Relaxed structures: amorphous Hf71Ti14Al9Zr6 oxide

A learned potential made each cell by melting and quenching, and DFT then relaxed it at 0 K.

A cell of the glass, with its volume free (Al2Hf24O65Ti5Zr2), relaxed in r2SCAN+rVV10:
98
Lattice="10.5768 0 0 0 10.5768 0 0 0 10.5768" pbc="T T T"
O 9.37 5.105 0.164
O 0.197 7.361 0.542
O 9.764 0.572 0.645
O 6.889 0.911 0.861
O 0.879 2.788 0.934
Hf 10.51 9.342 1.034
O 8.722 2.818 1.132
O 5.938 3.531 1.133
Hf 8.582 6.757 1.138
O 8.464 8.791 1.133
O 4.395 1.064 1.233
Hf 5.391 5.52 1.152
O 1.867 10.223 1.431
Hf 2.632 1.901 1.525
Hf 3.549 8.745 1.454
O 5.586 9.142 1.482
O 3.904 6.81 1.731
O 6.813 6.56 2.195
Hf 10.097 1.735 2.32
Ti 7.297 2.982 2.303
Hf 5.657 0.216 2.644
O 9.491 6.731 2.934
O 3.26 2.993 3.018
O 2.29 8.101 3.07
O 10.375 9.751 3.071
O 3.846 10.092 3.123
O 8.305 1.523 3.239
O 7.889 4.414 3.17
O 4.838 5.009 3.2
O 1.366 1.385 3.264
O 5.915 2.178 3.514
O 10.387 3.34 3.451
Hf 3.215 6.391 3.723
O 1.669 5.107 3.77
Hf 1.899 10.006 3.768
Al 4.717 3.426 4.11
Hf 9.967 5.17 4.17
Hf 6.726 5.953 4.174
O 6.271 10.246 4.491
Hf 1.656 3.119 4.553
O 5.022 7.177 4.565
O 7.564 7.874 4.583
Hf 9.408 8.66 4.646
Hf 7.56 1.248 5.097
O 5.965 4.275 5.235
O 2.811 0.187 5.44
O 8.345 5.437 5.439
O 10.335 6.856 5.416
O 0.863 9.152 5.393
O 8.813 10.398 5.353
O 3.569 2.96 5.482
O 2.596 6.686 5.671
O 0.291 4.195 5.815
Zr 5.86 8.534 5.79
O 0.97 1.805 6.018
O 5.968 1.77 6.233
O 8.32 2.667 6.442
Ti 1.272 7.48 6.434
Hf 4.078 1.257 6.642
O 9.367 8.486 6.892
O 5.027 10.058 6.913
Hf 1.296 10.544 6.95
O 7.011 7.361 6.999
Hf 6.279 3.583 7.079
Hf 8.923 6.402 7.115
Hf 10.207 2.817 7.222
O 4.529 7.679 7.351
O 4.732 4.965 7.503
O 10.138 0.544 7.7
O 2.057 8.682 7.684
O 7.288 5.164 7.968
O 0.391 6.773 7.986
O 2.86 0.512 8.116
O 4.713 2.601 8.26
O 9.561 4.661 8.294
O 1.477 3.445 8.361
Ti 9.245 9.475 8.427
Hf 5.745 6.509 8.47
Hf 3.986 9.231 8.524
Zr 3.333 4.23 8.83
O 7.948 0.139 9.157
O 9.798 2.488 9.312
O 8.161 8.165 9.263
O 7.17 2.945 9.413
O 5.224 0.058 9.546
Al 8.076 4.588 9.509
O 0.149 9.188 9.483
Ti 1.23 7.404 9.571
O 5.43 8.146 9.672
O 1.812 5.575 9.843
O 4.5 5.517 9.927
Hf 0.397 4.095 10.011
Ti 8.501 1.615 10.189
Hf 5.33 1.971 10.219
O 2.774 8.393 10.15
O 7.024 5.841 10.38
Hf 6.821 9.428 10.383
O 3.469 2.963 10.476

A cell of the glass, with its volume free (Al4Hf24O66Ti4Zr2), relaxed in r2SCAN+rVV10:
100
Lattice="10.5322 0 0 0 10.5322 0 0 0 10.5322" pbc="T T T"
O 5.652 3.449 0.042
Hf 6.019 7.581 0.009
O 9.882 6.645 0.121
Hf 2.226 0.973 0.248
O 1.677 7.745 0.247
O 2.605 5.279 0.501
O 8.999 9.473 0.535
O 8.515 4.473 0.6
Ti 9.646 2.798 0.72
O 1.069 9.987 0.846
O 3.925 0.098 1.088
Hf 5.275 1.691 1.182
O 3.33 2.655 1.33
O 5.02 6.08 1.337
Hf 6.628 4.816 1.461
O 7.56 6.771 1.472
Al 8.422 0.097 1.708
O 6.812 0.733 1.727
O 5.932 8.69 1.799
Hf 9.763 5.92 1.938
Al 1.452 8.557 1.883
O 9.37 1.598 2.049
O 10.444 3.977 2.122
Hf 3.087 6.275 2.241
O 3.185 8.418 2.328
O 1.037 6.776 2.418
O 5.611 3.33 2.52
Ti 4.513 9.629 2.537
O 1.436 1.493 2.866
Ti 7.325 7.927 2.916
O 2.874 4.601 3.208
O 8.234 9.562 3.172
O 7.456 4.897 3.323
O 4.431 0.996 3.363
Hf 3.02 2.613 3.404
O 0.772 9.259 3.368
O 9.095 7.157 3.481
Hf 10.211 2.79 3.774
Al 1.213 0.254 4.096
O 8.193 2.506 4.225
O 3.803 6.675 4.266
O 4.901 9.222 4.322
Zr 6.291 3.311 4.434
O 6.647 7.279 4.44
O 10.103 0.699 4.631
Hf 9.661 8.961 4.577
O 1.43 3.252 4.814
O 9.742 4.534 4.778
O 4.207 3.252 5.006
O 2.521 0.397 5.229
Hf 8.227 5.793 5.164
Hf 2.986 5.051 5.282
Hf 4.621 0.329 5.456
O 6.28 1.504 5.5
Hf 4.909 7.666 5.736
Hf 8.311 1.227 5.778
O 1.244 5.97 5.77
O 6.688 4.664 5.874
O 9.026 7.552 5.914
O 8.33 9.802 5.914
O 0.612 9.049 6.034
O 9.716 2.452 6.582
O 4.262 5.95 6.626
Zr 0.372 4.14 6.742
O 3.575 8.919 6.796
O 5.875 9.608 6.808
O 6.541 7.038 7.015
Hf 0.267 7.222 7.035
O 2.458 4.059 7.071
O 9.321 5.506 7.072
O 3.964 0.866 7.292
Hf 1.871 10.134 7.311
Hf 7.651 8.633 7.436
O 1.436 1.669 7.616
Ti 3.204 2.557 7.75
O 7.942 1.127 7.804
O 5.135 3.186 7.797
Hf 5.782 5.184 7.875
O 1.505 8.237 8.307
O 7.496 4.1 8.41
O 0.937 5.816 8.416
Hf 9.926 1.681 8.534
O 9.241 7.766 8.485
Hf 4.739 9.819 8.606
O 10.516 10.278 8.568
O 10.125 3.743 8.836
Hf 6.69 2.33 8.865
Hf 9.004 5.431 9.141
O 4.19 5.278 9.18
O 6.637 8.987 9.219
O 2.801 10.376 9.213
Hf 2.548 6.636 9.386
O 3.028 2.675 9.519
O 6.902 6.123 9.546
O 4.28 7.987 9.564
O 5.465 0.921 9.691
Hf 10.469 8.736 9.97
O 8.417 2.021 10.091
O 0.488 1.956 10.383
Al 3.76 4.022 10.454

A cell of the glass, with its volume free (Al4Hf24O68Ti5Zr2), relaxed in r2SCAN+rVV10:
103
Lattice="10.714 0 0 0 10.714 0 0 0 10.714" pbc="T T T"
O 2.922 2.857 0.043
O 5.644 5.223 0.005
O 8.25 4.453 0.086
Hf 6.626 0.725 0.23
O 2.37 8.933 0.161
O 5.358 2.63 0.474
Zr 8.969 9.387 0.473
O 0.016 10.264 0.506
Hf 9.891 5.573 0.628
Hf 6.275 7.138 0.598
Hf 2.745 6.961 0.751
O 8.428 7.293 0.905
O 1.998 0.702 1.009
O 7.806 2.326 1.216
Ti 6.584 3.955 1.155
Hf 3.781 1.524 1.448
O 10.589 3.727 1.374
O 7.965 10.575 1.736
O 2.083 5.441 2.039
O 4.358 6.657 2.007
O 5.655 0.607 2.117
O 6.811 5.682 2.14
Hf 1.295 9.784 2.069
O 10.078 8.725 2.246
O 6.088 8.317 2.303
O 2.106 7.997 2.549
O 9.95 5.934 2.667
Hf 1.19 3.889 2.842
O 2.925 2.676 2.864
O 3.343 10.608 2.892
O 6.242 3.116 2.974
Ti 9.082 7.427 3.01
Hf 7.538 1.251 3.113
Ti 5.768 6.464 3.449
Zr 5.071 9.65 3.43
Hf 2.818 6.518 3.726
O 1.036 0.112 3.823
O 9.037 0.004 4.013
O 4.309 5.179 3.984
O 7.384 7.544 4.345
Hf 2.752 1.284 4.44
O 0.948 2.581 4.409
O 4.522 7.741 4.404
O 6.659 10.447 4.397
O 8.748 2.387 4.52
O 1.285 5.207 4.488
O 4.844 1.457 4.579
Hf 5.224 3.521 4.664
O 9.83 7.934 4.69
O 6.577 5.104 4.761
Hf 10.393 1.017 5.088
Hf 8.224 9.382 5.324
O 2.146 7.442 5.445
O 3.313 3.18 5.492
O 4.241 9.96 5.483
O 9.24 5.402 5.747
Hf 0.25 6.607 5.729
Ti 5.486 0.5 6.168
O 1.688 1.062 6.218
O 6.57 2.588 6.197
Hf 8.701 3.529 6.204
Hf 7.261 6.314 6.201
Hf 1.573 3.424 6.42
O 9.834 10.163 6.389
Hf 3.845 8.093 6.477
O 10.392 2.609 6.585
O 5.346 6.652 6.862
O 8.129 7.99 6.899
O 7.034 10.302 6.858
O 0.95 5.206 7.105
O 4.414 1.197 7.381
O 7.353 4.764 7.4
O 0.205 7.653 7.543
Al 1.867 0.134 7.646
O 2.655 9.322 7.646
Al 10.167 9.238 7.896
Ti 6.612 3.11 7.995
O 3.093 6.855 8.003
O 5.074 9.021 8.043
O 8.477 2.855 8.305
O 2.33 3.149 8.265
O 4.957 3.955 8.403
Hf 7.058 8.832 8.472
O 0.448 10.468 8.601
Hf 1.235 6.308 8.785
Hf 4.773 5.968 8.876
O 6.25 1.717 9.1
O 2.599 0.652 9.157
Hf 4.1 2.194 9.201
O 6.622 6.99 9.176
O 9.008 8.916 9.156
Hf 3.705 9.478 9.476
O 0.153 4.671 9.645
Al 1.538 3.516 9.857
O 0.371 2.133 9.962
O 2.751 5.467 9.978
O 8.524 0.71 10.095
Al 1.047 0.52 10.172
Hf 9.166 2.59 10.204
O 4.418 7.592 10.295
O 4.565 0.341 10.455
O 6.753 9.35 10.457
O 0.58 6.947 10.655

A cell of the glass, with its volume free (Al2Hf24O65Ti5Zr2), relaxed in r2SCAN+rVV10:
98
Lattice="10.4753 0 0 0 10.4753 0 0 0 10.4753" pbc="T T T"
O 3.068 8.239 0.097
O 7.879 0.556 0.258
O 2.922 3.158 0.398
Zr 1.185 2.054 0.461
O 9.546 6.695 0.459
O 1.915 10.46 0.538
O 0.284 3.869 0.844
O 7.486 8.175 0.952
O 9.985 9.318 1.015
Hf 6.163 4.436 1.056
O 1.603 5.994 1.089
O 4.523 6.397 1.183
O 5.221 9.356 1.235
O 7.788 3.328 1.321
Ti 3.731 0.139 1.413
Ti 8.316 1.679 1.667
O 10.103 1.313 1.825
Hf 2.755 7.376 1.943
O 4.707 1.423 2.064
Hf 9.24 7.764 2.157
O 7.083 5.859 2.289
O 2.084 1.381 2.375
Hf 6.028 7.756 2.371
Hf 0.807 10.141 2.39
Hf 0.902 4.581 2.647
O 5.175 4 2.747
O 2.934 9.391 2.712
O 7.196 0.993 2.916
O 0.798 8.083 2.888
O 9.891 5.92 3.182
O 2.74 3.725 3.426
O 4.278 7.299 3.465
O 9.294 9.596 3.51
O 2.154 6.021 3.587
O 7.673 7.768 3.641
Hf 5.589 2.18 3.669
O 5.764 9.408 3.751
O 0.291 3.142 3.867
Hf 4.066 5.171 4.036
O 7.412 3.458 4.176
Hf 1.947 2.163 4.343
Hf 7.789 5.556 4.28
Ti 7.478 9.973 4.293
O 1.146 0.213 4.447
Hf 3.84 9.283 4.578
O 3.888 0.929 4.722
Hf 0.702 6.871 4.829
O 8.813 1.037 4.937
O 5.886 5.729 4.942
Ti 10.058 10.232 5.238
O 6.371 1.04 5.32
O 4.757 3.336 5.27
O 2.557 7.94 5.444
O 9.253 6.303 5.505
O 0.065 8.498 5.822
Hf 7.849 2.533 5.901
O 5.003 8.453 6.034
O 7.906 9.278 5.989
O 3.581 5.489 6.08
O 0.958 5.343 6.166
O 1.83 2.573 6.387
O 7.625 4.682 6.394
Al 3.766 7.267 6.646
Zr 4.788 1.359 6.711
Hf 5.608 4.592 6.742
O 9.52 3.058 6.872
O 10.14 0.222 7.039
Hf 9.489 5.151 7.228
O 3.379 0.124 7.331
O 6.378 2.697 7.283
Hf 2.323 4.392 7.34
Hf 6.52 8.536 7.3
O 5.207 6.435 7.623
O 8.072 7.16 7.722
Hf 9.802 8.489 7.689
Hf 0.421 1.899 7.825
O 4.036 3.248 7.865
O 6.052 10.407 7.998
O 3.275 8.035 8.157
O 0.157 6.757 8.256
O 0.691 3.971 8.512
O 2.087 1.566 9.036
O 2.768 5.51 9.009
O 0.568 9.399 9.003
O 8.386 9.207 9.06
Hf 2.566 9.745 9.06
O 8.893 5.111 9.172
O 5.992 8.14 9.301
O 10.089 1.397 9.637
Hf 4.268 6.784 9.572
Ti 3.974 2.453 9.661
Hf 7.847 6.831 9.747
O 6.223 5.679 9.931
O 4.307 0.471 10.003
Hf 0.459 5.507 9.958
Al 9.511 10.218 10.048
Hf 6.294 9.984 10.06
O 5.538 2.99 10.24

A cell of the glass, with its volume free (Al4Hf24O66Ti4Zr2), relaxed in r2SCAN+rVV10:
100
Lattice="10.6881 0 0 0 10.6881 0 0 0 10.6881" pbc="T T T"
Hf 8.784 2.656 0.186
O 4.875 3.131 0.429
O 10.072 4.747 0.626
O 5.02 5.83 0.63
O 1.386 10.549 0.566
Hf 9.965 6.787 0.916
O 1.202 7.619 0.92
O 4.876 0.393 1.114
O 2.419 2.25 1.189
Ti 4.396 7.531 1.37
O 10.289 2.183 1.53
O 7.616 3.62 1.616
Hf 6.606 10.422 1.579
Ti 10.534 0.229 1.661
O 8.019 1.151 1.682
O 6.005 8.333 1.678
Hf 3.04 0.379 1.931
Zr 1.053 3.756 1.871
Hf 5.755 4.27 1.869
O 9.768 9.188 1.985
O 8.455 6.42 2.25
O 3.207 8.961 2.181
O 3.554 6.532 2.746
O 0.337 6.159 2.795
Hf 1.831 7.564 2.936
O 1.241 0.604 2.968
O 2.475 4.106 3.129
O 5.943 5.946 3.053
Hf 8.711 2.37 3.272
Hf 7.081 7.506 3.293
O 10.313 3.676 3.379
O 7.268 9.619 3.385
O 9.687 0.552 3.612
O 3.62 1.247 3.597
O 5.122 3.779 3.773
Hf 9.513 5.419 4.015
O 7.019 1.575 4.232
O 0.887 8.843 4.177
Hf 9.555 9.253 4.172
O 7.973 4.063 4.277
Hf 3.344 2.954 4.542
O 8.811 7.388 4.514
Zr 4.511 5.957 4.619
Al 6.804 10.623 4.825
Hf 0.791 1.035 4.913
O 2.398 7.048 5.048
O 5.763 7.593 4.98
O 1.576 2.701 5.469
O 9.631 2.074 5.571
Hf 6.554 3.103 5.57
O 8.169 9.846 5.585
O 5.336 10.227 5.607
O 10.546 5.078 5.733
O 3.314 4.769 5.785
O 2.412 0.143 5.935
O 5.977 5.045 5.922
O 4.696 2.236 6.019
O 10.605 10.075 5.954
Hf 1.779 8.844 6.145
Hf 1.7 5.64 6.616
O 3.73 8.512 6.587
Ti 5.46 8.418 6.747
Hf 9.044 0.463 6.83
Hf 4.179 0.518 6.948
O 7.163 1.223 6.96
O 7.903 3.702 6.962
Hf 9.957 3.523 7.145
O 0.564 7.499 7.09
O 7.735 7.549 7.286
Hf 7.14 5.598 7.508
O 10.564 1.394 7.835
O 5.392 6.869 7.849
O 0.962 4.349 7.97
O 9.152 5.533 8.036
O 5.376 9.813 8.068
Hf 9.485 7.473 8.241
O 2.637 6.458 8.342
O 2.089 9.587 8.322
O 8.484 10.026 8.384
O 5.005 1.609 8.598
Hf 6.679 0.426 8.838
O 3.946 4.026 8.983
O 6.294 4.776 9.126
Hf 0.886 0.313 9.246
O 2.359 1.65 9.196
O 9.766 3.328 9.263
Hf 4.42 5.949 9.31
Al 5.595 3.133 9.428
O 10.627 9.058 9.361
Al 0.258 4.673 9.629
O 0.219 6.474 9.614
Hf 1.744 7.89 9.562
O 7.151 2.195 9.782
Al 8.967 9.567 10.077
Ti 3 2.95 10.245
O 8.735 7.762 10.238
O 3.668 7.714 10.349
O 9.731 0.505 10.474
O 7.26 10.005 10.492
O 1.766 4.313 10.595

A cell of the glass, with its volume free (Al2Hf24O65Ti5Zr2), relaxed in r2SCAN+rVV10:
98
Lattice="10.732 0 0 0 10.732 0 0 0 10.732" pbc="T T T"
Hf 9.056 3.253 0.116
O 5.667 0.791 0.206
O 7.143 3.674 0.803
Hf 0.616 5.827 0.797
O 1.084 7.726 1.059
O 3.598 2.304 1.202
O 1.915 10.485 1.303
O 9.396 1.49 1.351
Al 0.166 0.367 1.512
O 2.04 4.553 1.497
O 6.15 6.362 1.494
O 10.152 4.184 1.568
Hf 7.052 8.176 1.774
O 4.693 9.33 1.786
Hf 5.7 2.558 1.876
Hf 2.659 8.663 1.961
O 8.9 7.593 2.07
O 0.993 1.792 2.297
Ti 2.883 1.279 2.592
O 7.126 10.095 2.616
O 5.103 4.222 2.734
O 10.1 10.114 2.789
O 3.482 6.986 2.912
Hf 8.433 0.787 2.983
Hf 0.795 3.699 3.033
O 0.624 5.931 2.978
O 4.742 1.174 3.097
O 7.172 2.237 3.099
Hf 5.215 6.05 3.476
Hf 10.012 8.204 3.527
O 3.068 10.202 3.543
O 6.193 7.924 3.586
O 1.344 8.364 3.745
O 2.592 2.782 3.806
Zr 5.244 9.961 3.762
Hf 2.065 6.445 4.322
O 10.128 3.181 4.457
O 9.516 6.504 4.79
O 8.898 0.857 4.928
O 3.789 5.461 4.952
O 1.339 4.665 5.063
O 8.739 8.888 5.057
O 6.205 0.245 5.323
O 4.328 8.89 5.282
O 1.144 0.291 5.351
O 6.188 6.105 5.406
Hf 2.319 9.488 5.351
Hf 3.087 3.487 5.652
Hf 10.053 4.782 5.796
Hf 10.546 1.627 5.853
Hf 7.892 7.134 5.894
O 3.783 1.521 5.98
O 1.755 7.525 6.045
O 5.188 3.631 6.221
Hf 7.974 10.401 6.329
Ti 5.58 1.832 6.392
O 8.378 5.294 6.796
O 6.602 8.637 6.767
O 1.671 2.516 6.869
Hf 4.984 5.598 6.977
O 10.063 3.211 7.125
Al 4.706 8.937 7.074
O 9.748 0.346 7.17
O 7.208 1.411 7.234
O 3.176 9.92 7.181
O 3.042 4.863 7.358
O 0.27 5.61 7.498
O 3.994 7.323 7.514
O 8.732 7.529 7.737
Hf 2.046 6.735 7.949
Hf 2.91 1.054 7.969
O 4.939 1.618 8.18
Zr 0.857 3.744 8.481
O 6.176 6.304 8.477
O 1.129 0.249 8.646
Ti 8.957 5.764 8.64
O 8.047 10.064 8.649
O 5.417 9.621 8.684
O 1.307 8.247 8.933
Hf 7.114 8.216 8.851
Hf 6.564 0.784 9.135
Hf 9.842 0.557 9.165
O 2.475 2.718 9.26
O 7.946 4.341 9.268
O 10.581 2.434 9.679
O 3.314 0.067 9.769
O 8.199 1.643 9.806
O 1.92 5.377 9.766
O 10.194 5.039 9.911
Ti 1.689 9.699 9.983
O 4.842 4.503 10.1
O 8.088 6.794 10.073
Hf 6.571 5.325 10.482
Ti 4.697 9.792 10.648
Hf 3.144 3.858 10.697
O 3.258 8.571 10.687
O 6.459 8.823 10.694
O 10.598 10.205 10.663
